Relaxed surfaces of Ho2Se3O9 (P63/m)

Miller indices refer to the conventional cell with roughly a = 8.5 Å, c = 8.2 Å. A slab's termination, or an adsorbate's site, needn't be the most stable one. Unless it was free, the lattice is the bulk crystal's, which may come from another functional.

A (21-34) slab (28 Ho, 126 O and 42 Se atoms), relaxed in r2SCAN+rVV10 with the first 112 atoms held:
196
Lattice="16.4284 0 0 -3.9283 17.9698 0 0 0 30.4596" pbc="T T F"
Ho 5.862 1.636 12.295
Se 4.725 5.09 12.33
Se 7.594 9.202 12.325
O 8 1.95 12.371
O 0.804 3.534 12.422
O 4.062 16.12 12.404
O 7.535 13.418 12.51
O 11.535 7.6 12.611
O -1.29 8.809 12.567
O 14.999 1.098 12.75
O 0.174 11.115 12.652
Se 1.159 12.532 12.652
O 1.838 17.484 12.699
Ho 4.197 10.413 12.787
Ho 5.981 14.886 12.833
O -0.892 6.231 12.87
O 8.34 7.815 12.921
Se 9.019 12.767 12.968
O 10.004 14.184 12.968
O -1.357 17.699 13.009
O 2.643 11.881 13.111
O 11.469 16.49 13.053
O 13.303 3.795 13.198
O 6.107 5.379 13.249
O 6.116 9.179 13.216
Se 9.381 2.239 13.29
Ho 8.245 5.693 13.325
Se 2.584 16.097 13.295
Se 1.344 4.027 13.939
Ho 12.112 14.43 13.909
Se 10.975 17.884 13.944
O -2.188 10.944 14.018
O -2.178 14.744 13.984
O 7.054 16.328 14.035
O 1.285 8.242 14.123
O 5.285 2.424 14.224
O 8.888 3.633 14.18
O 10.352 5.939 14.265
Se 11.338 7.356 14.266
O 12.017 12.308 14.312
Ho 14.375 5.237 14.4
Ho -0.269 9.71 14.446
O 4.821 13.892 14.363
O 9.286 1.056 14.483
O 2.09 2.639 14.534
Se 2.769 7.591 14.581
O 3.754 9.008 14.581
O 8.821 12.523 14.622
O 12.822 6.705 14.724
O 5.219 11.315 14.666
O -0.134 4.003 14.829
O 3.124 16.589 14.811
O 16.285 0.203 14.862
Ho 1.995 0.517 14.938
Se 12.762 10.921 14.908
Se -0.797 15.033 14.903
Ho 5.862 9.255 15.522
O 7.991 5.769 15.631
O 8 9.569 15.597
O 0.804 11.152 15.648
Se 4.725 12.708 15.557
Se 7.594 16.821 15.552
O 11.464 3.066 15.736
O 11.535 15.219 15.838
O -1.29 16.427 15.793
O 4.102 0.764 15.879
Se 5.088 2.181 15.879
O 5.767 7.133 15.925
Ho 8.125 0.062 16.013
O -1.429 8.716 15.976
Ho 9.91 4.535 16.059
O -0.892 13.85 16.097
O 8.34 15.433 16.147
Se 12.947 2.416 16.194
O 13.933 3.833 16.194
O 2.571 7.347 16.235
O 6.571 1.53 16.337
O -1.032 6.139 16.28
O 13.303 11.414 16.425
O 6.116 16.798 16.442
Se 6.512 5.745 16.521
Se 9.381 9.858 16.516
O 6.107 12.997 16.475
Ho 8.245 13.311 16.551
Ho -0.388 4.079 17.135
O 1.741 0.593 17.244
O 1.75 4.393 17.211
Se -1.525 7.533 17.17
Se 1.344 11.645 17.165
O 10.982 5.977 17.261
O 1.285 15.861 17.349
O 8.888 11.252 17.406
O 15.945 1.957 17.538
O 5.285 10.043 17.451
O 10.352 13.558 17.492
Se 11.338 14.975 17.492
O 8.749 3.541 17.589
Ho -2.053 12.856 17.626
O 9.286 8.674 17.71
Ho -0.269 17.329 17.673
O 12.75 2.172 17.848
O 2.09 10.258 17.761
Se 2.769 15.21 17.807
O 3.754 16.627 17.807
O 9.147 0.963 17.893
O 7.053 6.238 18.038
O 12.822 14.324 17.95
Se 0.262 0.57 18.134
Se 3.131 4.682 18.129
O -0.143 7.822 18.089
O -0.134 11.622 18.055
Ho 1.995 8.136 18.164
O -1.613 11.508 7.276
Se -0.42 10.581 8.041
O 0.794 11.725 8.237
O 11.602 11.127 8.49
O 7.768 6 8.557
O 4.313 12.851 8.732
Ho 13.522 12.116 8.924
O 4.6 8.202 9.182
O -3.087 14.255 9.197
O 2.406 9.637 9.308
Ho 2.577 11.764 9.482
Se 8.867 5.245 9.609
O 11.795 8.736 9.609
O -1.229 10.525 9.597
O 10.12 6.348 9.716
Ho 6.324 7.045 9.847
Se 11.252 10.285 9.912
Se 3.102 8.243 9.989
Se 5.478 12.673 9.963
Ho 12.033 6.833 10.687
O 14.415 3.235 10.8
O 14.2 7.152 10.778
O 7.097 8.773 10.78
O 12.609 10.932 10.801
O -1.746 12.86 10.842
Se -2.523 14.448 10.803
O 1.378 0.781 10.88
O 4.52 11.509 10.884
O 5.298 14.063 10.852
O 12.213 4.689 10.992
O 4.838 6.187 11.049
O 1.411 12.737 11.006
O 7.994 5.59 11.073
O 3.952 1.172 11.26
Se -1.119 17.916 11.341
Ho -0.249 2.065 11.368
Se 12.92 3.287 11.621
O 5.198 3.663 11.571
O 3.428 8.815 11.555
Se -0.826 7.393 11.663
Ho -1.849 10.859 11.743
O 12.568 14.119 11.702
Ho 5.777 16.883 18.716
Se 8.683 2.379 18.796
Se 11.365 6.485 18.839
O 7.789 13.623 18.758
O 4.429 0.957 18.904
O 2.659 6.109 18.889
Ho 8.105 7.707 19.091
Se 5.047 9.826 19.119
O 3.905 8.6 19.199
O 3.019 3.585 19.411
O -0.138 4.182 19.386
O 12.072 5.083 19.468
O 2.517 15.004 19.454
O 6.479 8.991 19.579
O -1.369 13.679 19.608
O 5.674 14.882 19.617
O -0.592 16.233 19.575
O 0.76 0.999 19.679
O 10.085 2.62 19.681
O 9.87 6.537 19.659
Se 6.451 13.294 19.657
O 7.748 16.81 19.658
Ho 12.252 2.939 19.773
Se 4.754 1.529 20.471
Se -1.55 15.069 20.497
Se 9.105 17.457 20.548
Ho 1.533 2.727 20.613
O 14.165 3.424 20.743
O 12.49 1.036 20.85
Se 15.418 4.527 20.851
O 5.157 17.216 20.862
Ho 1.351 15.978 20.978
O 5.451 0.135 21.151
O 3.256 1.57 21.278
O 7.015 13.486 21.262
Ho 6.835 15.625 21.536
O -0.385 14.891 21.728
O 0.088 3.772 21.902
O 8.755 16.615 21.97
O 3.135 16.017 22.222
Se 4.348 17.161 22.419
O 5.541 16.234 23.183

A (0001) slab (8 Ho, 36 O and 12 Se atoms), relaxed in r2SCAN+rVV10 with the first 28 atoms held:
56
Lattice="8.2736 0 0 -4.1368 7.1651 0 0 0 32.0188" pbc="T T F"
Ho 0 4.777 12.299
O 2.659 1.167 12.686
O 5.933 1.719 12.686
O 3.818 4.279 12.686
Se 2.238 0.203 14.001
Se 6.979 1.837 14.001
O -0.969 3.531 14.001
O 1.563 4.56 14.001
Se 3.194 5.125 14.001
O -0.594 6.239 14.001
O 2.659 1.167 15.316
O 5.933 1.719 15.316
O 3.818 4.279 15.316
Ho 0 4.777 15.703
Ho 4.137 2.388 16.315
O 0.319 2.886 16.703
O -1.797 5.446 16.703
O 1.478 5.998 16.703
O 4.731 0.926 18.018
Se 0.943 2.04 18.018
O 2.574 2.605 18.018
O 5.106 3.634 18.018
Se -2.842 5.329 18.018
Se 1.899 6.962 18.018
O 0.319 2.886 19.333
O -1.797 5.446 19.333
O 1.478 5.998 19.333
Ho 4.137 2.388 19.72
O 0.521 2.76 8.382
O -2.007 5.334 8.382
O 1.486 6.236 8.382
Ho 0 4.777 9.032
Se 0.938 2.033 9.855
Se -2.845 5.336 9.855
Se 1.907 6.961 9.855
O 4.766 0.819 10.113
O 2.463 2.628 10.113
O 5.181 3.718 10.113
O 0.011 3.155 10.835
O -1.41 5.578 10.835
O 1.399 5.597 10.835
Ho 4.137 2.388 11.531
Ho 0 4.777 20.488
O 2.738 1.568 21.184
O 5.547 1.587 21.184
O 4.126 4.01 21.184
O -1.044 3.447 21.905
O 1.673 4.537 21.905
O -0.629 6.346 21.905
Se 2.23 0.204 22.164
Se 6.982 1.829 22.164
Se 3.199 5.132 22.164
Ho 4.137 2.388 22.987
O 2.65 0.929 23.637
O 6.144 1.831 23.637
O 3.616 4.406 23.637

A (10-11) slab (12 Ho, 54 O and 18 Se atoms), relaxed in r2SCAN+rVV10 with the first 38 atoms held:
84
Lattice="8.2736 0 0 4.1368 10.7645 0 0 0 31.4983" pbc="T T F"
Ho 4.137 4.634 12.388
O 3.543 6.877 12.43
O 6.71 1.461 12.468
Se 5.08 1.085 12.89
O 7.955 4.592 13.017
O 4.455 2.63 13.134
Se 7.331 6.136 13.261
O 0.594 0.344 13.721
O 5.7 5.76 13.683
Ho 8.274 2.587 13.763
O 5.615 8.733 14.408
O 3.168 5.075 14.451
Se 6.036 10.356 14.564
Ho 4.137 7.175 14.654
O 7.955 6.554 14.768
O 10.614 8.366 14.82
O 1.797 2.888 14.928
O 6.795 2.52 15.34
Se 2.842 3.947 15.715
Se 9.568 9.269 15.783
O 5.615 10.696 16.159
O 10.614 10.329 16.57
O 10.07 4.85 16.678
O 4.455 6.662 16.73
Ho 8.274 6.042 16.844
Se 6.375 2.86 16.934
O 9.243 8.141 17.048
O 6.795 4.483 17.09
Ho 4.137 10.629 17.735
O 7.68 2.108 17.777
O 6.71 7.456 17.816
Se 5.08 7.08 18.237
O 7.955 10.587 18.364
O 4.455 8.625 18.481
Se 3.194 1.367 18.608
O 1.563 0.991 19.03
O 8.868 6.339 19.068
Ho 8.274 8.583 19.11
O 11.446 8.971 7.262
Se 11.478 10.554 7.877
O 5.75 0.159 8.228
O 4.332 5.61 8.507
O 5.07 3.099 8.946
Ho 3.899 7.694 8.898
Se 5.639 4.682 9.095
O 7.119 10.075 9.17
Ho 4.119 1.184 9.31
O 2.15 2.194 9.382
O 12.089 10.104 9.445
O 5.887 7.823 9.629
O 10.516 7.437 10.234
Se 1.277 3.24 10.36
Se 6.977 8.897 10.364
O 5.54 4.904 10.774
O 2.437 4.13 11.184
O 4.505 0.714 11.344
O 5.987 9.641 11.531
Ho 4.139 10.752 11.536
O 9.083 2.129 11.605
Se 10.385 7.699 11.893
O 10.88 9.294 12.065
O 1.531 3.922 19.433
Se 10.299 5.517 19.605
O 7.464 0.323 19.893
Ho 8.271 2.464 19.962
O 6.424 3.575 19.968
O 3.769 1.738 20.154
O 9.974 9.087 20.314
O 6.87 8.313 20.725
Se 5.434 4.319 21.134
Se 11.133 9.977 21.138
O 10.168 5.779 21.264
O 6.523 5.393 21.869
O 6.123 0.258 22.117
O 8.595 3.113 22.054
Ho 4.155 1.268 22.188
O 5.292 3.142 22.328
Se 6.772 8.535 22.403
Ho 8.511 5.522 22.601
O 7.341 10.118 22.553
O 8.078 7.607 22.991
O 2.524 2.293 23.27
Se 9.206 2.662 23.622
O 9.238 4.245 24.236

A (11-22) slab (24 Ho, 108 O and 36 Se atoms), relaxed in r2SCAN+rVV10 with the first 58 atoms held:
168
Lattice="11.5321 0 0 0 14.3303 0 0 0 34.1621" pbc="T T F"
Se 5.463 0.203 14.081
Se 10.986 14.127 14.317
Ho 8.438 2.388 14.419
Ho 2.672 4.777 14.419
O 8.936 10.051 14.475
O 4.979 4.56 14.551
O 6.681 1.167 14.732
Se 10.553 5.329 14.738
O 2.713 11.444 14.919
O 10.319 3.634 14.965
O 0.686 5.446 14.953
Se 10.3 9.205 14.983
O 10.05 0.926 15.226
O 6.063 8.884 15.332
O 0.068 13.163 15.554
O 1.881 8.332 15.726
O 7.419 12.611 15.948
O 3.431 6.239 16.054
O 1.263 1.719 16.327
O 3.162 3.531 16.315
Se 3.181 12.291 16.297
O 10.768 10.051 16.362
Se 2.929 1.837 16.542
O 6.8 5.998 16.549
O 8.502 2.605 16.729
O 4.545 11.444 16.806
Ho 10.81 2.388 16.862
Ho 5.044 4.777 16.862
Se 2.495 7.368 16.963
Se 8.018 6.962 17.199
Ho 5.47 9.554 17.301
Ho 11.236 11.942 17.301
O 5.968 2.886 17.357
O 2.011 11.725 17.433
O 3.713 8.332 17.613
Se 7.585 12.494 17.62
O 11.277 4.279 17.8
O 7.351 10.799 17.847
O 9.251 12.611 17.835
Se 7.332 2.04 17.865
O 7.082 8.092 18.108
O 3.095 1.719 18.214
O 8.632 5.998 18.436
O 10.445 1.167 18.608
O 4.451 5.446 18.83
O 0.464 13.404 18.936
O 7.8 2.886 19.243
Se 0.213 5.125 19.179
O 9.827 8.884 19.209
O 0.194 10.696 19.197
Se 11.493 9.002 19.424
O 3.832 13.163 19.431
O 5.534 9.77 19.611
O 1.577 4.279 19.687
Ho 7.842 9.554 19.743
Ho 2.076 11.942 19.743
Se 11.059 0.203 19.845
Se 5.05 14.127 20.081
O 10.417 10.123 6.916
O 3.967 13.72 7.483
Se 0.321 9.733 7.729
O 1.2 11.166 7.766
O 6.739 10.397 8.074
O 4.108 10.25 8.427
Se 5.3 14.167 8.444
Ho 8.882 10.234 8.489
Ho 3.035 12.079 8.559
Se 5.557 9.486 8.901
O 4.741 1.167 9.272
O 11.132 9.672 9.316
O 9.086 12.19 9.324
O 8.269 8.444 9.468
O 5.073 12.89 9.626
O 9.887 6.539 10.197
O 2.063 12.722 10.347
O 5.699 10.034 10.501
O 9.173 3.611 10.575
O 7.264 1.786 10.659
Se 8.945 1.954 10.806
O 1.255 5.961 10.815
Se 8.666 7.501 10.827
Se 9.389 12.719 10.902
O 3.073 2.851 11.043
Ho 5.2 2.353 11.099
Ho 10.918 4.828 11.124
O 0.454 2.935 11.265
Se 2.467 6.944 11.407
O 10.621 11.703 11.405
Ho 11.403 9.684 11.54
Ho 5.735 11.953 11.525
O 8.025 11.979 11.667
O 9.534 8.626 11.762
Se 1.81 2.189 11.94
O 5.678 4.267 12.021
Se 2.138 12.528 12.023
O 1.529 8.224 12.125
O 1.786 10.846 12.119
O 3.788 12.474 12.317
O 9.148 1.771 12.485
O 4.854 1.137 12.814
O 2.996 6.168 12.797
O 10.386 5.463 13.07
O 6.412 13.41 13.188
O 1.978 3.008 13.422
Se 6.145 5.111 13.396
O 4.268 8.945 13.413
O 6.222 10.663 13.372
Se 5.93 8.981 13.655
O 9.74 13.181 13.706
O 11.48 9.743 13.84
O 7.503 4.272 13.919
Ho 2.264 9.531 13.96
Ho 8.01 11.937 14.006
Ho 2.504 2.394 20.156
Ho 8.249 4.799 20.202
O 3.01 10.058 20.243
O 10.565 4.588 20.322
O 0.773 1.149 20.456
Se 4.583 5.349 20.507
O 6.245 5.385 20.749
O 8.535 11.323 20.74
O 4.291 3.667 20.791
Se 4.368 9.219 20.766
O 4.102 0.921 20.974
O 0.127 8.867 21.092
O 5.66 13.193 21.349
O 7.518 8.163 21.365
O 1.366 12.559 21.677
O 6.725 1.856 21.845
O 8.727 3.484 22.043
O 8.984 6.106 22.037
Se 8.376 1.802 22.14
O 4.835 10.063 22.141
Se 8.704 12.141 22.222
O 0.98 5.704 22.4
O 2.488 2.352 22.495
Ho 4.779 2.377 22.637
Ho 10.642 4.646 22.622
O 11.424 2.627 22.757
Se 8.046 7.386 22.755
O 10.059 11.395 22.897
Ho 11.127 9.502 23.038
O 7.44 11.479 23.119
Ho 5.313 11.977 23.063
Se 1.124 1.611 23.26
Se 1.848 6.829 23.335
O 9.258 8.37 23.347
Se 1.568 12.376 23.356
O 3.249 12.544 23.503
O 1.34 10.719 23.587
O 4.814 4.296 23.661
O 8.45 1.608 23.815
O 0.626 7.792 23.965
O 5.44 1.44 24.536
O 2.245 5.886 24.694
O 1.428 2.14 24.839
O 10.913 4.658 24.846
O 5.773 13.164 24.89
Se 4.956 4.844 25.261
Ho 7.478 2.251 25.603
Se 5.213 0.163 25.718
Ho 1.631 4.096 25.673
O 6.405 4.08 25.736
O 3.774 3.934 26.088
O 9.313 3.165 26.396
Se 10.192 4.598 26.433
O 6.547 0.61 26.679
O 0.096 4.207 27.246
